Relaxed surfaces of Ag2CdSiTe4 (I-4)

Miller indices refer to the conventional cell with roughly a = 6.3 Å, c = 12.1 Å. A slab's termination, or an adsorbate's site, needn't be the most stable one. Unless it was free, the lattice is the bulk crystal's, which may come from another functional.

A (110) slab with H added as an adsorbate (Ag8Cd4HSi4Te16, net moment 0.6 μB), relaxed in RPBE with the first 20 atoms held:
33
Lattice="9.2677 0 0 0 12.6366 0 0 0 23.6677" pbc="T T F"
Te 2.479 10.698 6.002
Te 6.886 4.286 6.086
Ag 0.716 12.544 6.771
Cd 8.587 6.175 6.987
Te 5.105 1.269 7.986
Te 4.221 7.689 8
Si 2.4 9.516 8.175
Si 6.925 3.02 8.299
Te 0.014 1.906 8.422
Te 0.053 8.292 8.524
Ag 6.439 9.087 8.772
Ag 3.045 2.699 8.993
Te 6.988 4.629 10.389
Te 2.354 10.947 10.389
Cd 0 0 10.584
Ag 4.634 0 10.584
Ag 0 6.318 10.584
Cd 4.634 6.318 10.584
Te 2.28 4.629 10.778
Te 6.914 10.947 10.778
Ag 7.164 2.657 12.385
Te 4.776 8.16 12.765
Te 4.486 1.615 12.933
Si 2.305 3.048 12.876
Si 7.037 9.438 12.925
Ag 1.864 9.746 13.005
Te 0.294 1.439 13.116
Te 9.045 7.905 13.08
Cd 4.14 11.542 14.137
H 2.43 10.927 14.297
Ag 4.132 6.099 14.366
Te 6.77 10.934 14.924
Te 2.379 4.231 15.103
